Relaxed structures: amorphous In57Zn22Sn13Ga8 oxide

A learned potential made each cell by melting and quenching, and DFT then relaxed it at 0 K.

A cell of the glass, with its volume free (Ga3In23O58Sn5Zn9), relaxed in r2SCAN+rVV10:
98
Lattice="10.7613 0 0 0 10.7613 0 0 0 10.7613" pbc="T T T"
In 5.411 1.955 0.125
O 4.844 4.041 0.109
O 7.418 1.586 0.379
O 10.557 7.297 0.376
O 10.097 4.606 0.465
O 3.228 8.358 0.458
In 2.071 1.2 0.615
O 7.912 6.995 0.649
O 8.834 9.722 0.608
In 6.335 5.511 0.693
O 2.303 5.336 0.785
O 5.984 9.489 1.058
Sn 8.881 2.992 1.26
In 3.437 4.019 1.856
In 0.604 5.65 1.91
In 7.454 10.729 1.94
In 9.337 8.167 1.967
Sn 4.439 8.675 1.995
O 5.059 6.648 2.093
O 4.889 2.411 2.217
O 2.019 2.514 2.172
O 7.474 4.198 2.264
O 3.192 10.224 2.607
O 8.704 1.477 2.678
O 10.304 3.724 2.71
O 9.751 6.44 3.057
Zn 4.271 0.947 3.405
O 0.331 8.828 3.392
O 8.241 9.287 3.421
Ga 0.668 2.491 3.514
O 6.19 0.445 3.611
O 0.609 0.647 3.602
In 5.983 3.589 3.653
O 1.722 6.069 3.664
O 4.159 4.585 3.794
Ga 1.816 9.967 3.806
In 8.885 4.753 4.014
O 4.977 8.595 3.977
In 5.121 6.535 4.259
Zn 7.74 1.576 4.451
In 9.822 10.293 4.511
O 6.866 5.417 4.712
In 0.287 7.156 4.805
O 9.196 2.849 4.931
In 6.584 9.591 4.943
O 1.309 3.341 4.995
O 3.328 1.175 5.08
In 2.63 4.962 5.319
O 6.424 2.692 5.42
O 2.118 9.264 5.527
O 9.36 5.982 5.691
O 8.204 0.029 5.824
O 4.019 6.478 6.004
O 10.225 8.711 6.094
O 7.065 7.931 6.233
O 0.085 0.648 6.271
In 4.787 1.973 6.356
O 1.168 6.003 6.396
In 1.785 1.935 6.486
Zn 3.778 9.687 6.505
O 5.459 10.711 6.52
Sn 7.541 5.938 6.687
In 9.306 2.132 6.824
O 3.336 3.41 6.919
Zn 10.412 4.831 6.969
Sn 0.869 9.762 7.2
O 8.438 4.239 7.393
In 8.536 8.921 7.41
O 2.495 0.167 7.716
O 0.292 3.012 7.679
O 5.912 5.388 7.717
Ga 4.622 6.762 7.815
Zn 6.521 0.547 8.006
O 4.357 8.596 8.086
Zn 1.532 6.562 8.184
O 8.104 1.65 8.388
O 8.304 7.061 8.518
O 5.469 2.356 8.592
Zn 7.131 3.54 8.64
O 1.523 8.411 8.577
O 10.056 9.87 8.596
O 3.235 5.84 8.777
In 3.858 3.844 8.917
O 0.003 5.501 8.864
O 7.331 9.858 8.941
In 3.161 9.68 9.519
In 0.469 3.565 9.707
In 8.995 0.444 9.889
O 2.349 2.831 9.979
O 5.418 6.832 10.026
Sn 9.197 6.035 10.057
In 6.778 8.366 10.202
Zn 0.274 8.854 10.162
O 7.77 4.442 10.255
O 1.323 10.385 10.454
Zn 3.497 6.561 10.638
O 3.979 0.538 10.659
O 10.175 1.991 10.757

A cell of the glass, with its volume free (Ga3In23O60Sn6Zn9), relaxed in r2SCAN+rVV10:
101
Lattice="10.9662 0 0 0 10.9662 0 0 0 10.9662" pbc="T T T"
O 2.289 3.54 0.245
O 5.186 5.304 0.261
O 3.563 0.448 0.627
O 0.727 0.816 0.57
O 4.923 8.714 0.626
O 5.903 2.006 0.693
In 8.958 2.606 0.834
O 7.712 4.234 0.935
In 1.247 7.201 0.966
Sn 5.497 0.056 1.09
In 2.971 9.546 1.409
O 8.703 0.707 1.496
In 2.421 1.963 1.546
Sn 10.435 10.396 1.461
Zn 5.783 3.715 1.598
Zn 7.479 8.453 1.647
In 4.895 6.805 1.721
O 9.355 8.679 2.037
O 1.005 9.108 2.011
O 10.548 3.106 2.188
O 3.055 7.511 2.342
O 6.818 10.173 2.342
O 0.646 6.206 2.688
O 3.998 2.912 2.89
O 4.285 10.407 2.934
Ga 10.546 4.775 3.01
O 5.579 5.082 3.016
O 6.378 7.634 3.074
O 10.271 0.06 3.364
O 1.866 1.312 3.434
Sn 8.127 0.371 3.463
O 9.11 5.775 3.798
Zn 5.657 9.345 3.883
Sn 10.926 1.886 3.983
In 1.779 7.441 4.043
In 4.082 1.205 4.109
In 9.445 8.063 4.07
O 6.271 1.072 4.213
O 8.782 2.067 4.373
In 4.107 4.454 4.407
In 6.988 6.02 4.374
O 0.082 3.851 4.594
O 8.228 9.728 4.653
O 2.645 5.797 4.985
O 0.207 8.423 5.132
O 2.878 8.694 5.308
O 5.317 6.031 5.636
O 0.331 0.898 5.695
In 7.006 2.365 5.678
In 9.51 4.651 5.758
O 8.186 7.25 5.773
O 5.608 9.123 5.816
In 1.725 10.366 5.769
O 4.904 3.195 5.935
O 7.456 4.417 5.908
O 3.584 0.502 6.003
Zn 7.564 9.08 6.303
O 2.054 3.21 6.444
In 4.214 7.577 6.469
O 10.849 5.76 6.81
In 1.929 5.219 6.864
Zn 0.486 2.203 7.054
O 9.655 2.921 7.064
Zn 0.064 8.413 7.099
In 5.296 10.609 7.271
O 6.665 1.288 7.392
In 5.574 4.791 7.414
In 3.439 2.141 7.471
Zn 8.088 6.884 7.693
O 1.029 9.996 7.704
O 3.726 5.877 7.817
O 1.443 7.278 8.081
O 7.221 9.514 8.139
O 4.226 8.682 8.348
O 9.665 7.827 8.375
O 6.393 6.567 8.58
O 4.305 0.722 8.717
O 1.345 1.744 8.783
Sn 8.793 3.249 8.763
O 4.383 3.451 8.838
O 8.948 5.308 8.844
O 6.87 3.803 8.889
Sn 10.83 6.131 8.853
O 1.31 4.68 8.973
Ga 2.689 8.04 9.214
In 5.925 1.891 9.482
Zn 8.191 10.698 9.479
In 0.946 10.804 9.605
In 5.947 8.533 9.657
O 8.194 1.651 9.791
In 3.456 4.914 9.947
Ga 1 3.113 9.98
O 10.184 3.336 10.241
In 7.173 5.502 10.338
O 6.383 10.581 10.319
Zn 9.36 8.169 10.363
O 1.955 9.192 10.448
O 9.903 10.039 10.391
O 2.816 6.743 10.589
O 10.618 6.717 10.752
O 7.53 7.601 10.86

A cell of the glass, with its volume free (Ga4In24O61Sn5Zn9), relaxed in r2SCAN+rVV10:
103
Lattice="11.0163 0 0 0 11.0163 0 0 0 11.0163" pbc="T T T"
In 6.805 10.22 0.137
O 10.044 0.456 0.506
O 5.136 0.632 0.488
O 10.147 6.247 0.627
Ga 4.622 2.434 0.716
O 3.475 9.251 0.675
O 0.424 8.951 0.799
Zn 1.635 2.477 0.879
O 8.117 8.736 0.872
O 2.192 0.706 1.155
In 10.431 4.376 1.444
Sn 3.633 5.579 1.428
O 4.971 7.063 1.391
O 8.476 3.683 1.458
In 7.24 6.963 1.527
O 3.156 3.605 1.616
In 8.887 1.64 1.74
In 0.501 10.814 1.875
O 7.449 0.059 2.024
O 1.86 6.323 2.02
Sn 0.065 7.395 1.956
O 0.002 2.318 2.215
Zn 4.201 8.928 2.439
O 5.203 2.544 2.578
O 9.265 7.413 2.944
In 8.412 9.345 2.999
O 6.938 5.634 3.098
O 6.454 8.47 3.255
O 1.83 9.952 3.326
In 6.192 0.971 3.376
O 4.193 5.303 3.399
O 10.13 10.456 3.448
O 10.122 4.684 3.54
Sn 3.674 3.322 3.657
Zn 8.07 4.152 3.695
O 4.645 10.54 3.729
O 8.16 2.067 3.753
Ga 5.601 6.669 3.89
O 2.398 1.789 3.998
O 0.559 7.504 3.977
O 4.028 7.839 4.049
In 0.36 3.005 4.103
In 2.405 6.54 4.197
Ga 2.953 0.049 4.279
O 1.947 4.338 4.404
Zn 9.866 6.411 4.548
In 0.523 9.529 4.921
In 5.965 9.326 5.178
O 6.376 0.776 5.443
O 8.105 9.626 5.392
In 8.678 0.83 5.513
O 4.39 3.323 5.535
O 10.395 2.392 5.743
O 7.606 4.232 5.742
O 6.047 6.997 5.669
O 2.282 10.517 5.946
O 2.78 6.219 6.24
In 6.282 2.748 6.262
O 9.479 6.062 6.331
O 10.361 10.79 6.291
In 2.548 4.053 6.436
O 0.37 8.302 6.613
In 7.456 6.053 6.927
Zn 0.497 1.15 6.977
Zn 4.453 7.054 6.969
O 5.055 9.08 7.008
In 9.543 3.799 7.108
In 9.485 9.007 7.16
O 8.068 1.962 7.285
O 2.109 2.13 7.36
O 0.598 4.65 7.459
In 1.197 6.701 7.657
In 3.088 9.748 7.68
O 5.624 5.876 8.111
O 8.038 7.824 8.107
Zn 3.733 1.798 8.324
O 5.453 2.808 8.263
O 3.017 4.34 8.428
O 3.028 7.768 8.444
Zn 6.503 9.136 8.353
O 10.604 2.123 8.536
O 8.617 4.826 8.722
O 4.26 0.024 8.844
Zn 6.765 1.464 8.826
O 10.038 9.861 9.022
In 1.222 3.344 9.063
O 7.426 10.72 9.154
Sn 4.748 4.564 9.261
O 0.062 7.352 9.302
In 9.422 0.745 9.542
O 1.834 10.176 9.472
In 9.102 6.758 9.731
Ga 0.406 9.086 9.935
O 5.818 8.737 10.076
O 3.252 2.184 10.292
In 4.091 7.79 10.34
O 7.891 1.968 10.416
In 7.713 4.01 10.544
O 3.574 5.77 10.473
O 7.422 6.049 10.725
Sn 3.326 11.006 10.691
O 5.571 3.85 10.944
O 0.691 3.82 10.95

A cell of the glass, with its volume free (Ga3In23O58Sn5Zn9), relaxed in r2SCAN+rVV10:
98
Lattice="10.7841 0 0 0 10.7841 0 0 0 10.7841" pbc="T T T"
O 0.958 7.491 0.121
O 8.862 8.498 0.107
In 7.839 2.038 0.336
In 0.025 9.341 0.429
O 2.422 9.797 0.392
In 10.73 3.63 0.676
O 10.448 0.575 0.757
O 3.833 7.322 0.758
O 3.365 2.268 0.966
In 3.21 5.234 1.024
O 6.921 6.139 1.097
O 5.929 2.578 1.213
O 7.545 0.094 1.281
O 10.078 5.568 1.692
In 8.595 7.186 1.673
O 8.563 3.335 1.83
In 6.655 4.376 2.144
Zn 0.717 6.881 2.136
In 3.59 9.232 2.05
O 10.361 8.423 2.434
O 4.9 0.069 2.552
O 0.511 2.939 2.631
In 0.036 0.834 2.727
Sn 4.387 2.091 2.692
O 4.522 4.521 2.69
O 2.25 6.017 2.672
O 1.835 10.177 2.99
Sn 6.955 0.304 3.162
In 9.695 4.408 3.477
O 4.365 7.907 3.474
O 7.907 7.634 3.608
O 8.905 0.727 3.743
O 6.214 2.149 3.689
O 7.62 4.751 4.021
Sn 3.685 6.066 4.087
O 3.32 2.087 4.313
In 9.75 8.118 4.47
O 10.531 6.141 4.569
In 1.438 2.845 4.811
O 6.463 10.036 4.773
Ga 1.692 10.118 4.801
O 0.57 0.858 4.867
O 2.359 4.729 5.034
Zn 4.715 9.05 4.976
O 10.104 3.257 5.164
In 7.082 6.471 5.201
O 5.217 5.364 5.29
In 6.703 3.334 5.361
O 0.566 8.873 5.594
Sn 9.476 1.338 5.672
O 3.005 7.169 5.792
O 3.243 10.084 5.817
Zn 3.747 3.883 6.107
In 1.147 6.173 6.116
O 7.642 1.752 6.295
O 8.56 7.622 6.308
O 5.824 7.95 6.251
O 9.055 10.217 6.261
Sn 7.183 9.454 6.597
O 5.215 2.764 6.737
O 2.318 2.469 6.776
O 7.535 4.637 6.915
In 3.88 1.066 7.021
Zn 4.437 6.737 7.22
Zn 2.487 8.83 7.327
O 10.083 2.027 7.476
O 5.784 10.66 7.546
In 10.105 8.945 7.56
O 0.625 4.793 7.711
O 3.731 4.927 7.82
O 0.895 7.556 7.82
In 9.364 3.987 7.873
Zn 6.933 1.426 8.079
In 5.764 4.376 8.255
Zn 7.949 6.943 8.264
O 7.987 8.923 8.433
O 3.081 10.508 8.471
In 2.181 3.59 8.6
O 6.136 6.405 8.591
O 3.735 7.935 8.61
Zn 4.805 9.584 8.9
O 9.205 5.782 9.036
O 3.826 2.207 9.122
O 0.142 9.993 9.131
In 10.199 1.138 9.331
O 6.499 2.802 9.418
In 0.378 6.21 9.391
O 8.084 0.588 9.53
O 1.125 2.235 9.887
O 9.372 3.076 9.95
In 2.58 0.833 10.244
Zn 2.655 8.107 10.157
Ga 7.611 9.728 10.321
O 5.881 9.069 10.402
Ga 4.84 2.88 10.518
O 1.564 4.777 10.498
O 4.736 4.753 10.478
In 5.586 6.936 10.509

A cell of the glass, with its volume free (Ga3In23O58Sn5Zn9), relaxed in r2SCAN+rVV10:
98
Lattice="10.8808 0 0 0 10.8808 0 0 0 10.8808" pbc="T T T"
Sn 0.33 3.546 0.051
O 0.189 8.861 0.071
Sn 8.238 5.911 0.222
O 2.967 10.027 0.158
O 1.993 4.65 0.269
O 6.215 5.271 0.396
O 1.419 1.918 0.523
In 1.194 6.817 0.476
O 4.387 2.059 0.71
In 4.433 6.415 0.786
O 5.883 10.317 0.924
Zn 4.159 0.172 1.337
Zn 2.838 3.054 1.51
Ga 7.389 0.21 1.608
O 7.308 2.104 1.604
O 8.352 7.443 1.632
In 5.809 3.576 1.808
O 2.761 7.354 1.817
Ga 8.921 2.947 1.869
O 8.363 4.77 1.922
O 3.987 4.646 2.033
In 10.101 8.761 1.995
O 10.697 3.729 2.052
O 9.099 10.518 2.128
O 0.134 6.878 2.333
O 5.451 7.335 2.344
Zn 9.918 5.451 3.062
Sn 7.244 6.771 3.156
O 2.106 2.062 3.291
O 3.932 10.564 3.257
O 6.826 0.048 3.465
O 4.965 2.624 3.628
O 6.326 5.035 3.57
O 0.687 9.438 3.592
O 9.334 2.046 3.718
Zn 4.369 5.63 3.708
In 1.813 7.152 3.66
In 4.887 8.78 3.772
Zn 8.761 0.176 3.945
In 0.373 3.02 3.918
In 2.034 0.117 4.051
O 1.784 4.895 4.141
O 8.903 6.627 4.296
O 6.796 8.303 4.319
Sn 5.433 0.902 4.579
O 3.75 7.261 4.713
In 3.156 3.181 4.88
O 9.9 4.341 4.906
Zn 6.093 3.846 5.101
O 0.871 7.357 5.502
O 3.706 1.279 5.63
O 4.385 4.661 5.577
O 9.03 10.233 5.612
O 6.705 1.989 5.699
In 8.644 2.728 5.706
O 5.266 10.035 5.733
In 10.819 9.229 5.752
O 1.255 2.976 5.977
In 0.8 5.155 6.016
Ga 8.671 5.864 5.976
O 1.356 10.823 6.048
In 7.257 9.244 6.088
O 7.506 4.419 6.418
Zn 4.06 6.402 6.533
O 7.669 7.241 6.704
In 3.451 10.637 7.052
O 10.104 5.821 7.157
O 2.287 5.853 7.367
O 9.514 2.281 7.497
Zn 1.454 7.619 7.504
In 0.707 1.721 7.606
O 3.126 8.641 7.579
O 10.818 8.7 7.806
O 5.397 6.074 7.929
In 6.246 4.125 8.239
O 7.482 9.313 8.172
O 2.452 0.997 8.6
Sn 6.96 7.187 8.551
O 4.225 3.603 8.719
Zn 9.856 4.882 8.73
O 4.779 10.644 8.825
O 0.695 3.656 8.884
O 6.603 2.216 9.038
O 10.567 0.425 9.12
In 2.628 4.8 9.104
O 7.887 5.194 9.14
In 8.614 1.609 9.3
In 9.599 9.288 9.357
In 4.46 1.725 9.509
In 3.675 8.739 9.564
O 8.398 7.593 9.906
In 6.448 9.947 9.865
O 2.932 6.801 10.036
O 5.595 7.973 9.957
In 1.308 0.124 10.375
O 8.256 10.761 10.449
O 10.298 5.534 10.62
O 9.359 2.803 10.841

A cell of the glass, with its volume free (Ga3In23O60Sn6Zn9), relaxed in r2SCAN+rVV10:
101
Lattice="10.9342 0 0 0 10.9342 0 0 0 10.9342" pbc="T T T"
In 9.934 3.015 0.153
In 1.828 8.126 0.224
In 7.29 1.084 0.475
O 7.325 7.232 0.466
In 0.056 10.92 0.468
Zn 0.346 5.505 0.824
O 2.111 6.155 0.776
O 9.975 6.927 0.766
Ga 4.354 10.266 0.813
O 3.842 8.495 0.864
Sn 5.048 3.516 1.006
O 8.38 4.243 0.982
O 5.203 5.457 1.001
O 9.269 1.275 1.28
In 2.074 2.471 1.518
O 6.076 10.662 1.545
O 0.642 9.185 1.75
O 8.695 9.497 1.675
O 0.378 3.779 1.784
O 3.448 0.462 2.032
Zn 4.539 7.076 1.952
O 6.445 2.512 2.228
O 0.808 1.019 2.329
In 9.852 7.899 2.551
O 3.825 3.097 2.691
In 7.873 4.133 2.947
O 6.014 8.029 2.909
Sn 7.143 9.644 3.017
Zn 5.055 1.285 3.133
In 1.841 10.314 3.117
In 9.909 1.24 3.327
Zn 10.886 4.503 3.544
O 9.315 5.67 3.498
O 3.863 6.437 3.639
O 8.338 0.123 4.078
O 6.354 4.854 4.122
O 0.15 7.649 4.194
O 8.45 8.397 4.217
O 9.433 3.065 4.261
In 3.894 4.487 4.285
O 5.774 10.74 4.268
O 2.821 9.1 4.363
O 1.585 4.919 4.458
In 2.098 7.15 4.553
In 6.023 6.965 4.651
O 0.212 10.924 4.696
O 5.917 2.495 5.385
In 9.545 6.643 5.39
O 3.277 0.876 5.462
In 9.577 9.721 5.5
In 4.262 9.959 5.635
In 7.106 0.688 5.773
O 3.2 3.49 6.009
O 5.347 8.306 6.016
O 4.899 5.621 6.06
In 1.343 0.957 6.22
Ga 9.61 3.016 6.213
Sn 6.499 4.442 6.195
O 7.565 6.371 6.165
O 0.506 2.82 6.409
Sn 1.596 4.624 6.539
O 9.094 1.229 6.582
O 2.302 6.551 6.551
O 10.531 5.238 6.668
Sn 4.414 2.088 6.812
O 10.184 8.185 6.761
O 7.99 9.867 6.974
O 8.142 3.72 7.056
O 5.525 0.402 7.2
In 4.154 7.257 7.43
Zn 7.679 7.839 7.596
O 3.415 9.327 7.564
O 5.497 3.499 7.797
O 0.895 10.719 7.847
O 2.897 1.589 8.135
Zn 0.125 8.978 8.315
In 8.864 0.266 8.472
O 1.614 4.527 8.585
In 10.687 6.167 8.577
O 6.031 8.101 8.641
Zn 5.788 10.021 8.722
Sn 2.722 10.619 8.866
In 7.147 3.332 9.036
O 8.962 7.328 9.075
O 4.034 6.281 9.217
Zn 1.957 2.78 9.344
O 1.087 7.612 9.258
O 7.25 5.262 9.54
O 8.65 2.033 9.639
O 10.013 10.004 9.784
O 7.365 10.501 9.86
O 4.43 10.75 9.961
O 10.163 4.864 10.106
Zn 2.759 5.27 10.109
In 5.787 6.63 10.163
O 5.942 2.431 10.524
O 0.784 1.921 10.624
In 8.441 8.769 10.594
O 1.873 10.179 10.58
Ga 8.553 5.845 10.815
O 3.221 3.392 10.924
